Relaxed structures: amorphous Hf36Al28Zr23Sc13 oxide

A learned potential made each cell by melting and quenching, and DFT then relaxed it at 0 K.

A cell of the glass, with its volume free (Al10Hf13O63Sc4Zr8), relaxed in r2SCAN+rVV10:
98
Lattice="10.4235 0 0 0 10.4235 0 0 0 10.4235" pbc="T T T"
O 3.473 5.962 0.136
O 8.43 2 0.205
O 6.035 4.133 0.306
Zr 9.593 8.765 0.56
O 1.162 9.099 0.635
O 7.826 9.744 0.631
Hf 1.784 4.894 0.689
O 3.325 0.671 0.802
O 3.43 3.439 0.882
O 0.194 3.511 0.929
O 6.073 6.687 0.975
O 6.039 1.713 1.152
Hf 7.677 5.44 1.457
O 5.673 9.175 1.525
Al 5.164 3.294 1.629
O 9.998 0.23 1.726
O 8.745 7.226 1.808
O 3.262 8.325 1.828
Hf 1.602 0.11 1.979
Hf 8.072 0.776 2.071
Hf 4.886 0.399 2.284
O 1.184 5.196 2.601
Hf 4.972 7.594 2.673
O 1.412 2.089 2.799
Hf 10.37 3.477 2.895
O 6.375 4.227 2.947
O 8.604 2.464 3.049
O 4.518 2.549 3.096
O 8.804 4.919 3.118
O 3.863 6.003 3.214
O 3.211 0.498 3.32
Al 8.353 7.732 3.457
O 8.58 9.501 3.465
O 6.519 0.558 3.571
Al 2.893 2.252 3.749
O 1.313 9.464 3.682
O 6.739 7.115 3.78
Al 2.277 5.59 3.884
O 4.76 9.117 4.044
Al 7.829 3.723 4.15
O 2.877 3.977 4.312
Hf 4.858 4.455 4.397
O 9.525 7.479 4.755
Hf 10.125 9.656 4.806
O 10.26 1.267 5.041
O 0.131 3.933 5.005
Al 6.016 9.999 4.993
Sc 2.984 9.933 5.069
O 1.617 6.513 5.199
O 2.505 1.548 5.392
O 7.975 2.625 5.624
O 7.71 5.03 5.601
O 4.947 5.997 5.659
O 5.297 3.248 5.821
Al 0.996 2.522 5.88
Zr 9.999 5.775 5.887
O 6.871 8.821 6.015
O 4.966 0.481 6.134
Zr 6.623 6.799 6.162
O 1.266 9.291 6.236
Al 9.036 1.491 6.488
O 3.851 8.664 6.594
O 9.178 10.151 6.645
O 2.177 3.519 6.734
Sc 3.946 2.351 6.845
Hf 2.302 7.472 6.925
Al 7.723 3.738 7.039
O 8.729 6.947 7.179
O 0.153 1.898 7.415
O 0.826 5.996 7.544
O 9.298 4.384 7.701
Sc 8.246 8.844 7.817
Al 2.246 4.695 7.961
O 3.35 6.108 7.969
Hf 4.682 9.953 8.001
O 2.891 0.704 8.059
O 8.119 2.111 8.066
Zr 0.881 10.344 8.11
O 6.094 6.813 8.23
O 6.467 4.045 8.254
O 3.814 3.696 8.578
O 1.88 8.572 8.581
O 6.605 9.678 8.612
O 5.044 1.447 8.936
Sc 9.558 6.07 8.957
Zr 5.026 5.347 9.127
O 9.78 9.527 9.066
O 1.398 3.935 9.318
Zr 9.913 2.832 9.454
Hf 6.704 2.42 9.582
O 4.433 8.635 9.573
O 8.306 7.606 9.676
O 1.001 1.337 9.787
Zr 2.96 2.069 9.802
Hf 6.436 8.406 10.237
O 8.678 4.825 10.296
O 0.805 6.53 10.353
Zr 2.663 7.862 10.396

A cell of the glass, with its volume free (Al9Hf13O63Sc5Zr8), relaxed in r2SCAN+rVV10:
98
Lattice="10.5004 0 0 0 10.5004 0 0 0 10.5004" pbc="T T T"
O 0.949 2.777 0.003
O 4.655 8.577 0.002
Hf 4.339 4.223 0.156
Zr 0.683 9.061 0.154
O 5.241 6.077 0.292
Al 3.581 6.995 0.339
O 5.882 2.901 0.562
O 7.875 7.587 0.64
O 7.875 5.064 0.659
O 2.729 5.357 0.743
O 9.388 10.016 0.746
O 2.326 8.201 0.97
O 8.889 2.087 1.102
O 4.56 0.728 1.195
O 3.224 2.846 1.316
Hf 7.327 9.305 1.429
O 1.901 0.222 1.525
O 0.108 5.204 1.467
Hf 7.544 3.339 1.669
O 10.457 7.871 1.692
Hf 3.93 9.354 1.749
Hf 1.44 3.821 1.834
Hf 9.085 6.412 1.844
Al 4.782 2.335 2.27
O 5.082 4.387 2.292
O 3.787 7.178 2.333
Sc 9.715 0.808 2.396
Sc 1.619 6.766 2.442
O 5.754 8.647 2.485
Hf 5.559 6.285 2.687
O 6.406 2.218 3.041
O 0.759 2.269 3.041
O 8.029 10.286 2.968
O 7.542 6.465 3.237
O 1.976 4.958 3.407
O 8.18 3.998 3.491
Hf 2.015 0.769 3.716
O 0.423 10 3.725
O 3.711 2.12 3.786
O 10.031 6.585 3.759
O 3.433 9.759 3.769
O 9.007 1.532 4.435
O 1.968 7.363 4.493
Al 7.141 2.804 4.633
O 4.963 6.429 4.579
Al 7.895 0.137 4.671
Hf 8.658 5.525 4.862
Zr 0.017 8.385 4.938
Al 1.734 5.487 5.139
Zr 4.012 8.159 5.064
Al 4.063 3.167 5.155
O 5.719 3.823 5.278
O 0.165 4.5 5.349
O 8.55 9.163 5.307
O 6.717 1.183 5.461
O 1.391 1.31 5.611
Hf 10.25 2.577 5.584
O 3.167 4.542 5.809
O 8.29 3.609 5.922
O 5.779 8.982 5.862
O 7.142 6.304 5.987
O 9.475 6.988 6.225
Sc 5.121 0.399 6.428
Hf 5.435 5.457 6.532
O 4.032 2.16 6.617
O 0.543 9.19 6.641
O 3.344 9.609 6.664
O 1.481 6.334 6.774
O 4.018 7.006 6.831
Hf 7.658 8.179 6.917
Zr 1.633 0.068 7.474
O 9.973 2.281 7.588
Al 2.861 5.881 7.832
Al 3.26 3.176 7.898
Sc 8.184 3.521 7.943
Zr 10.371 6.37 8.033
O 8.281 9.772 8.004
O 4.274 4.723 8.205
O 6.755 4.874 8.212
O 1.905 1.983 8.272
O 6.071 7.636 8.297
O 5.274 10.489 8.301
O 1.893 4.404 8.366
O 8.497 7.066 8.478
Hf 4.288 8.648 8.453
O 9.768 4.535 8.74
Al 0.595 3.26 8.785
O 7.436 1.993 8.894
O 3.119 7.059 9.129
O 0.353 0.164 9.257
O 2.727 10.037 9.258
Zr 8.779 0.501 9.389
O 3.997 2.504 9.428
O 0.459 7.631 9.372
Zr 7.036 6.339 9.621
Sc 5.718 1.278 9.778
Zr 2.439 1.352 10.348
O 7.02 10.487 10.452

A cell of the glass, with its volume free (Al11Hf12O64Sc5Zr8), relaxed in r2SCAN+rVV10:
100
Lattice="10.514 0 0 0 10.514 0 0 0 10.514" pbc="T T T"
Zr 0.992 0.399 0.216
O 5.678 3.2 0.24
Al 8.744 1.063 0.267
O 10.016 4.498 0.303
Sc 3.8 2.615 0.524
Al 9.307 8.455 0.527
Al 6.323 4.707 0.847
O 4.769 5.616 1.011
O 5.459 9.852 0.961
Sc 0.751 5.822 1.077
O 10.202 1.719 1.229
O 9.146 10.022 1.325
O 9.877 7.155 1.582
Sc 5.18 7.91 1.811
O 7.769 1.567 1.865
Hf 9.146 3.362 1.942
O 7.63 4.763 2.006
O 1.462 0.15 2.213
O 4.413 1.148 2.27
O 3.153 3.407 2.306
Zr 6.526 0.279 2.607
Al 4.01 5.098 2.61
O 2.298 5.849 2.61
O 6.778 8.636 2.732
Al 3.091 0.047 2.836
O 3.518 8.862 2.793
O 10.396 4.843 2.87
O 5.485 4.102 3.051
Hf 10.027 0.25 3.191
O 4.657 6.625 3.326
O 10.326 2.354 3.586
Sc 1.59 3.947 3.596
Sc 9.733 6.723 3.632
Al 6.988 4.786 3.724
O 10.467 8.758 3.707
Hf 4.448 2.538 3.9
O 8.181 10.323 4.038
O 8.104 3.416 4.11
O 7.615 6.422 4.109
Zr 2.915 7.334 4.098
O 6.203 1.59 4.185
O 2.944 1.112 4.31
O 3.43 4.318 4.637
Zr 7.288 8.563 4.689
O 1 6.707 4.911
Al 9.715 3.376 4.98
O 5.466 9.343 5.025
O 0.279 0.207 5.291
O 0.913 3.806 5.421
O 2.484 8.929 5.464
O 9.334 5.081 5.602
O 9.018 7.656 5.561
O 6.497 4.688 5.68
O 3.92 6.714 5.817
Hf 0.256 8.626 5.777
Hf 7.052 2.602 5.892
O 4.913 2.677 5.959
Al 7.85 6.077 6.024
Zr 2.287 0.431 6.088
O 9.067 2.298 6.28
Hf 4.316 4.694 6.539
O 6.594 7.411 6.488
Hf 0.591 5.456 6.615
Zr 4.67 8.432 6.599
O 6.454 0.978 7.039
O 8.732 9.917 7.149
O 3.909 0.041 7.22
Hf 10.065 0.874 7.345
O 1.429 1.839 7.282
O 0.529 7.308 7.438
Al 4.789 1.585 7.535
O 2.46 5.108 7.481
O 0.995 9.821 7.461
O 8.259 5.928 7.789
O 3.829 3.074 7.937
Al 7.295 10.292 8.047
O 7.157 3.189 8.121
O 0.063 4.2 8.176
O 5.108 5.756 8.17
O 6.017 9.075 8.231
O 3.535 8.035 8.382
Hf 1.949 3.351 8.614
Hf 6.864 7.074 8.772
Zr 1.567 8.329 8.863
Zr 8.697 4.36 9.117
O 10.02 1.009 9.336
O 5.019 1.221 9.323
O 7.457 0.582 9.609
Al 6.623 2.223 9.59
Hf 3.806 6.122 9.659
Hf 4.63 9.687 9.704
O 8.11 8.123 9.833
O 7.181 5.484 10.036
O 2.151 1.916 10.086
O 2.684 9.821 10.095
O 2.929 4.323 10.159
O 1.912 6.76 10.151
O 5.16 7.641 10.238
O 0.248 9.004 10.182
O 8.204 2.835 10.416

A cell of the glass, with its volume free (Al10Hf13O65Sc4Zr9), relaxed in r2SCAN+rVV10:
101
Lattice="10.4744 0 0 0 10.4744 0 0 0 10.4744" pbc="T T T"
Hf 5.03 8.636 0.095
O 5.148 3.25 0.22
O 9.412 8.69 0.158
O 9.965 0.538 0.276
O 2.59 6.357 0.267
O 9.718 3.94 0.755
O 6.895 8.601 0.826
Sc 0.524 2.26 0.937
O 1.507 8.894 0.877
Hf 8.197 10.272 0.898
O 4.901 6.959 1.24
O 6.269 0.633 1.255
O 3.477 4.355 1.438
O 6.801 4.613 1.437
O 4.056 9.645 1.697
Zr 8.271 3.207 1.938
Zr 6.967 6.715 1.894
Sc 10.382 7.748 1.865
Hf 3.076 6.115 2.151
O 1.493 0.892 2.316
O 9.152 1.413 2.301
Al 2.36 9.763 2.314
Al 5.087 0.39 2.543
Zr 5.051 3.68 2.543
O 1.105 6.25 2.508
O 8.939 6.426 2.556
O 4.073 1.833 2.722
O 0.912 3.471 2.667
O 8.808 9.279 2.705
O 6.648 2.521 3.239
O 1.029 8.945 3.341
O 5.851 5.582 3.502
Hf 10.29 0.2 3.557
O 6.541 7.964 3.553
Zr 2.307 2.539 3.74
Hf 10.403 5.135 3.737
O 8.721 3.907 3.798
O 3.499 4.204 3.795
O 3.524 7.19 3.88
O 6.035 0.031 4.03
Al 7.556 9.311 4.14
O 3.153 10.038 4.134
Al 5.256 7.144 4.491
O 8.603 0.299 4.682
O 0.683 1.515 4.746
Sc 7.256 5.077 4.968
Zr 7.337 1.798 5.057
O 0.979 3.96 5.147
O 0.946 6.637 5.101
Hf 2.334 8.336 5.173
O 9.039 5.869 5.305
Hf 4.468 0.038 5.637
O 3.928 2.003 5.623
O 4.647 8.4 5.73
O 6.426 3.493 5.793
O 7.982 8.579 5.752
O 0.43 9.082 5.891
O 6.012 6.357 5.999
Al 0.254 2.556 6.174
Hf 9.678 7.41 6.308
O 8.926 2.446 6.391
O 6.36 0.483 6.535
O 3.763 4.983 6.469
Hf 1.766 5.307 6.553
O 2.636 7.268 6.946
Zr 4.713 3.315 6.963
O 3.071 9.996 6.963
O 1.053 1.275 7.201
Al 0.334 10.179 7.261
Zr 4.69 6.892 7.436
O 0.898 3.66 7.533
O 9.127 0.051 7.643
Hf 7.38 9.387 7.584
O 0.213 6.249 7.666
O 8.65 7.823 8.068
O 6.335 2.691 8.317
Zr 8.478 1.958 8.428
O 3.486 2.641 8.445
O 5.922 8.231 8.491
Al 1.674 2.187 8.646
O 8.547 4.274 8.633
O 2.273 5.352 8.582
O 0.878 9.062 8.581
O 5.176 5.239 8.732
Al 3.051 9.983 8.715
O 10.223 2.358 9.207
Hf 1.697 7.157 9.167
O 3.448 8.262 9.194
O 7.35 0.208 9.326
Hf 10.466 4.49 9.289
O 4.556 10.464 9.515
O 1.917 0.602 9.615
Zr 6.832 4.467 9.75
Al 8.906 7.282 9.702
Hf 5.73 1.53 9.917
Sc 3.445 4.38 9.937
O 1.67 3.358 10.132
O 10.419 6.447 10.163
Al 0.612 9.854 10.174
O 7.585 6.316 10.291
O 7.645 2.478 10.445

A cell of the glass, with its volume free (Al9Hf13O63Sc5Zr8), relaxed in r2SCAN+rVV10:
98
Lattice="10.5907 0 0 0 10.5907 0 0 0 10.5907" pbc="T T T"
O 5.531 7.995 0.077
O 3.435 2.396 0.262
O 5.174 4.573 0.26
O 3.631 6.494 0.639
O 1.724 7.939 0.578
Hf 1.878 1.067 0.707
O 7.267 0.308 0.84
O 7.457 2.869 0.765
Sc 8.966 1.503 0.872
Hf 5.183 0.639 0.955
O 0.391 2.299 1.132
O 9.77 5.119 1.258
O 9.046 8.077 1.301
Zr 5.566 6.333 1.44
O 1.837 4.837 1.453
O 5.525 9.714 2.137
O 3.143 0.589 2.179
Hf 7.7 9.456 2.193
O 9.399 0.091 2.313
Hf 2.354 6.779 2.306
O 5.35 1.986 2.435
O 6.937 5.05 2.477
Sc 8.548 6.34 2.47
Zr 0.306 3.938 2.638
O 6.751 7.574 2.605
O 8.988 2.589 2.751
Zr 7.039 3.14 2.852
O 4.198 5.802 3.034
O 3.353 8.321 3.196
O 0.792 7.816 3.25
Al 9.894 1.174 3.645
Al 3.952 1.366 3.564
O 9.705 5.128 3.73
O 0.645 2.364 3.935
O 1.648 5.457 3.936
Sc 5.318 8.84 3.924
O 3.327 2.908 4.123
O 7.264 9.825 4.115
Zr 1.906 9.224 4.443
O 8.728 7.278 4.524
O 5.08 0.415 4.619
Zr 3.503 4.768 4.666
O 0.152 10.365 4.654
O 2.721 0.509 4.814
O 6.485 2.739 4.765
Hf 0.04 6.626 4.768
O 8.856 1.35 5.046
O 5.829 7.384 5.429
Hf 6.95 0.79 5.504
Sc 1.726 2.135 5.617
O 7.638 4.972 5.732
Al 7.453 6.783 5.654
O 3.773 8.944 5.684
O 1.112 8.096 5.9
Al 4.15 0.015 6.123
Al 9.759 0.222 6.072
O 4.837 4.444 6.238
O 3.175 6.332 6.344
Al 6.453 3.703 6.372
O 2.268 3.87 6.376
Al 4.441 7.555 6.542
O 10.5 6 6.708
O 8.303 10.336 6.882
O 9.989 3.383 6.956
O 0.388 0.958 7.123
O 5.696 10.545 7.072
O 7.015 2.148 7.157
O 3.106 0.848 7.265
Al 3.394 4.826 7.396
Hf 8.862 4.956 7.369
O 7.942 6.956 7.385
Hf 1.218 7.157 7.796
O 6.837 4.487 8.07
O 5.034 7.613 8.207
O 2.626 8.626 8.225
O 0.102 8.782 8.444
Sc 1.439 10.287 8.404
Hf 7.33 0.52 8.505
Hf 10.554 2.543 8.608
O 3.886 3.637 8.611
O 2.723 5.933 8.799
Hf 3.864 1.703 8.913
Zr 6.9 7.567 9.057
O 1.734 1.548 9.237
O 9.011 1.443 9.332
O 9.104 4.202 9.32
O 7.699 9.284 9.325
O 10.57 6.588 9.482
O 5.729 1.354 9.596
O 1.069 4.004 9.6
Zr 3.661 8.153 9.915
Hf 6.972 4.208 10.008
Al 10.39 5.037 10.245
O 3.614 10.327 10.203
Zr 3.075 4.535 10.416
O 7.311 6.12 10.526
Hf 10.493 8.408 10.515
O 0.611 10.282 10.498

A cell of the glass, with its volume free (Al11Hf13O66Sc5Zr8), relaxed in r2SCAN+rVV10:
103
Lattice="10.589 0 0 0 10.589 0 0 0 10.589" pbc="T T T"
O 1.916 3.157 0.015
Sc 5.466 4.553 0.188
Hf 7.801 1.511 0.306
O 4.243 6.194 0.403
O 9.995 8.175 0.43
O 4.79 9.003 0.431
O 3.502 0.59 0.548
Hf 10.567 3.216 0.933
O 1.964 7.462 0.877
Al 6.494 9.182 0.981
O 0.763 1.307 1.235
O 0.73 5.105 1.183
O 8.647 6.108 1.185
Hf 2.848 2.116 1.621
O 3.998 3.982 1.58
Sc 3.006 9.072 1.65
O 6.903 0.16 1.734
O 8.646 2.576 1.708
Hf 2.782 5.83 1.939
O 6.704 4.392 2.006
Al 10.197 8.859 2.031
Al 10.217 6.096 2.154
O 6.675 7.919 2.185
O 1.174 9.5 2.634
O 9.231 10.181 2.569
Hf 7.428 6.078 2.921
O 3.449 7.525 2.884
O 4.325 2.115 3.129
O 10.565 2.879 3.082
O 9.741 7.557 3.113
O 4.184 9.862 3.161
O 9.295 5.017 3.31
Al 7.74 0.184 3.419
Zr 0.174 0.788 3.446
O 5.271 5.965 3.376
O 1.112 6.187 3.374
O 2.195 1.189 3.467
Hf 5.319 3.915 3.471
O 2.376 4.014 3.531
O 6.623 1.903 3.694
Zr 8.366 3.046 3.681
Al 5.203 0.676 3.789
Zr 5.248 8.016 3.813
O 6.414 9.963 4.327
O 8.924 1.18 4.384
Hf 0.498 4.381 4.42
O 7.1 4.42 4.617
Al 0.299 7.336 4.587
O 7.102 7.182 4.672
Sc 2.593 9.825 4.694
Zr 2.975 2.568 4.967
O 0.726 10.562 5.248
O 4.198 0.731 5.337
O 4.413 4.029 5.284
O 1.716 8.102 5.354
O 1.007 2.728 5.549
O 9.299 3.582 5.545
O 4.272 8.421 5.612
O 9.708 8.403 5.584
O 0.054 5.913 5.682
Hf 8.088 7.544 6.328
Al 7.776 4.209 6.419
Zr 5.114 10.007 6.754
Zr 0.367 9.388 6.944
O 2.554 10.009 6.933
O 3.122 2.58 7.002
O 2.738 5.261 7.011
Hf 2.935 7.239 6.975
O 6.783 8.814 7.039
Hf 10.074 2.42 7.138
O 6.143 4.067 7.083
Al 4.516 4.769 7.078
O 8.492 5.735 7.143
O 6.603 0.725 7.233
Al 10.377 5.779 7.49
O 4.873 6.52 7.525
O 9.622 0.339 7.557
O 8.16 2.829 7.606
O 0.885 7.349 7.593
Al 2.703 1.009 7.679
O 0.348 4.12 7.856
O 9.014 8.309 8.177
O 1.214 1.653 8.343
Zr 5.995 2.447 8.279
O 4.247 1.001 8.505
Zr 7.855 10.021 8.452
Sc 2.248 3.664 8.573
O 4.719 9.18 8.551
O 4.375 3.952 8.85
O 2.928 7.387 9.003
O 0.963 9.551 9.104
O 10.162 6.141 9.29
Hf 4.989 7.321 9.471
Hf 0.975 7.643 9.71
O 6.365 0.445 9.782
O 6.612 6.008 9.767
Sc 0.196 0.664 9.864
O 9.633 2.424 9.945
Al 4.632 10.47 9.868
Hf 8.428 6.933 9.978
O 7.132 8.543 10.028
O 8.907 0.007 10.144
O 6.627 2.969 10.105
